Relaxed structures: 4H SiC(10-10) on Pmc21 AlGaN2(010) [wurtzite (10-10)]

1 cell of SiC(10-10) on 2 of AlGaN2(010), with [1-210] along [100]; the film is strained by +2.2% and +1.1% in the plane and −0.5% along its normal. The learned potential PET-MAD placed the film on the substrate, for up to three pairs of terminations. DFT then relaxed up to 6 Å on each side of the interface, with the rest of the substrate held and the rest of the film rigid, and the same atoms of each slab alone.

The interface (16 Al, 28 C, 16 Ga, 32 N and 28 Si atoms), relaxed in r2SCAN+rVV10:
120
Lattice="3.1415 0 0 0 10.1755 0 0 0 51.84" pbc="T T F"
N 0 1.965 6.599
N 0 7.053 6.599
Ga 3.141 0.17 6.813
Ga 3.141 5.258 6.813
Al 1.572 2.531 7.361
Al 1.572 7.619 7.361
N 1.571 4.422 7.468
N 1.571 9.51 7.468
N 1.57 1.895 9.203
N 1.57 6.983 9.203
Al 1.571 0.012 9.287
Al 1.571 5.1 9.287
Ga 3.141 2.53 10.131
N 3.141 4.499 10.113
Ga 3.141 7.618 10.131
N 3.141 9.587 10.113
Ga 0 0.002 11.97
N 0 1.963 11.999
Ga 0 5.09 11.97
N 0 7.051 11.999
Al 1.571 2.544 12.872
N 1.571 4.433 12.909
Al 1.571 7.632 12.872
N 1.571 9.52 12.909
N 1.571 1.889 14.637
N 1.571 6.976 14.637
Al 1.571 0 14.674
Al 1.571 5.088 14.674
N 0 4.507 15.546
N 0 9.595 15.546
Ga 0 2.546 15.575
Ga 0 7.634 15.575
Ga 0 0.002 17.406
N 0 1.963 17.435
Ga 0 5.09 17.406
N 0 7.051 17.435
Al 1.571 2.544 18.307
N 1.571 4.433 18.344
Al 1.571 7.632 18.307
N 1.571 9.52 18.344
Al 1.571 0 20.109
N 1.571 1.889 20.072
Al 1.571 5.088 20.109
N 1.571 6.976 20.072
Ga 0 2.546 21.01
N 0 4.507 20.981
Ga 0 7.634 21.01
N 0 9.595 20.981
Ga 0.054 5.072 22.844
N 0.052 7.045 22.797
Ga 3.087 0.015 22.878
N 3.088 1.955 22.889
Al 1.619 7.658 23.614
Al 1.511 2.508 23.801
N 1.638 4.395 23.786
N 1.496 9.54 23.877
N 1.744 6.94 25.262
Al 1.769 5.089 25.53
N 1.379 1.871 25.599
Al 1.344 0.003 25.728
Ga 0.128 7.609 26.17
N 0.244 4.494 26.455
Ga 2.945 2.499 26.62
N 2.85 9.572 26.705
C 0.675 4.934 27.925
Si 0.717 6.807 28.165
C 2.455 2.438 28.624
Si 2.513 9.366 28.562
Si 2.295 4.295 28.794
C 2.305 7.518 28.919
C 0.909 10.042 29.428
Si 0.871 1.777 29.461
C 2.311 4.956 30.548
Si 2.327 6.869 30.618
C 0.817 2.391 31.304
Si 0.83 9.411 31.296
Si 0.761 4.292 31.386
C 0.766 7.511 31.428
Si 2.381 1.767 32.201
C 2.391 10.035 32.186
Si 0.785 6.849 33.145
C 0.785 4.935 33.154
C 2.356 2.399 34.016
Si 2.356 4.307 34.025
C 2.357 7.487 34.016
Si 2.355 9.395 34.008
Si 0.785 1.761 34.887
C 0.786 10.023 34.879
C 2.356 4.935 35.802
Si 2.355 6.849 35.794
C 0.786 2.399 36.664
Si 0.785 4.307 36.673
C 0.786 7.487 36.664
Si 0.785 9.395 36.656
Si 2.356 1.761 37.535
C 2.356 10.023 37.527
Si 0.785 6.849 38.442
C 0.785 4.935 38.45
C 2.356 2.399 39.312
Si 2.356 4.307 39.321
C 2.357 7.487 39.312
Si 2.355 9.395 39.304
Si 0.785 1.761 40.183
C 0.786 10.023 40.175
C 2.356 4.946 41.107
Si 2.355 6.882 41.1
Si 0.785 4.319 41.932
C 0.785 7.489 41.944
C 0.786 2.423 41.991
Si 0.784 9.393 41.961
Si 2.357 1.713 42.793
C 2.356 10.032 42.806
C 0.783 4.973 43.756
Si 0.782 6.929 43.808
Si 2.354 4.321 44.442
C 2.352 7.532 44.493
C 2.355 2.505 44.729
Si 2.353 9.34 44.7
Si 0.784 1.647 45.267
C 0.784 10.109 45.289

The strained slab of 4H SiC(10-10) alone (28 C and 28 Si atoms), relaxed in r2SCAN+rVV10:
56
Lattice="3.1415 0 0 0 10.1755 0 0 0 30.72" pbc="T T F"
C 0.783 5.054 6.713
Si 0.783 6.777 6.737
Si 2.354 4.272 7.316
C 2.354 7.636 7.299
C 2.353 2.424 7.473
Si 2.354 9.486 7.556
Si 0.782 1.853 8.22
C 0.783 10.099 8.284
C 2.353 4.955 9.193
Si 2.353 6.835 9.193
C 0.782 7.522 10.034
C 0.783 2.423 10.07
Si 0.783 4.325 10.057
Si 0.782 9.421 10.084
Si 2.354 1.812 10.921
C 2.353 10.056 10.924
C 0.782 4.96 11.849
Si 0.782 6.874 11.84
C 2.353 2.424 12.711
Si 2.353 4.331 12.72
C 2.354 7.512 12.711
Si 2.353 9.419 12.703
Si 0.782 1.786 13.582
C 0.783 10.048 13.574
C 2.353 4.96 14.497
Si 2.352 6.874 14.489
C 0.783 2.424 15.359
Si 0.782 4.331 15.368
C 0.783 7.512 15.359
Si 0.782 9.419 15.351
Si 2.353 1.786 16.23
C 2.353 10.048 16.222
C 0.782 4.96 17.145
Si 0.782 6.874 17.137
C 2.353 2.424 18.007
Si 2.353 4.331 18.016
C 2.354 7.512 18.007
Si 2.353 9.419 17.999
Si 0.782 1.786 18.878
C 0.783 10.048 18.87
C 2.353 4.97 19.802
Si 2.352 6.907 19.795
Si 0.782 4.344 20.627
C 0.782 7.513 20.64
C 0.783 2.447 20.686
Si 0.781 9.418 20.656
Si 2.354 1.738 21.488
C 2.353 10.056 21.501
C 0.78 4.997 22.451
Si 0.779 6.954 22.503
Si 2.351 4.346 23.137
C 2.349 7.556 23.188
C 2.352 2.53 23.424
Si 2.35 9.364 23.395
Si 0.781 1.672 23.962
C 0.781 10.134 23.984
